Relaxed crystal structures

Zr2B2S (P-6m2), relaxed in r2SCAN:
{"group": "P-6m2", "cell": {"a": 3.282, "c": 7.046}, "sites": [["Zr", "2g", 0, 0, 0.2387], ["B", "1c", "1/3", "2/3", 0], ["B", "1e", "2/3", "1/3", 0], ["S", "1d", "1/3", "2/3", 0.5]]}

Zr2B2S (R-3m), relaxed in PBEsol:
{"group": "R-3m", "cell": {"a": 3.263, "c": 20.954}, "sites": [["Zr", "6c", 0, 0, 0.4212], ["B", "6c", 0, 0, 0.1667], ["S", "3a", 0, 0, 0]]}

Zr2AlN (P63/mmc), relaxed in PBE:
{"group": "P6_3/mmc", "cell": {"a": 3.253, "c": 14.415}, "sites": [["Zr", "4f", "1/3", "2/3", 0.0884], ["Al", "2d", "1/3", "2/3", 0.75], ["N", "2a", 0, 0, 0]]}

ZrTaB2N (R3m), relaxed in r2SCAN:
{"group": "R3m", "cell": {"a": 3.101, "c": 18.549}, "sites": [["Zr", "3a", 0, 0, 0.4127], ["Ta", "3a", 0, 0, 0.5939], ["B", "3a", 0, 0, 0.173], ["B", "3a", 0, 0, 0.8396], ["N", "3a", 0, 0, -0.0015]]}

HfZrB2O (R3m), relaxed in r2SCAN:
{"group": "R3m", "cell": {"a": 3.127, "c": 19.186}, "sites": [["Zr", "3a", 0, 0, 0.4127], ["Hf", "3a", 0, 0, 0.5882], ["B", "3a", 0, 0, 0.1683], ["B", "3a", 0, 0, 0.8354], ["O", "3a", 0, 0, -0.0017]]}
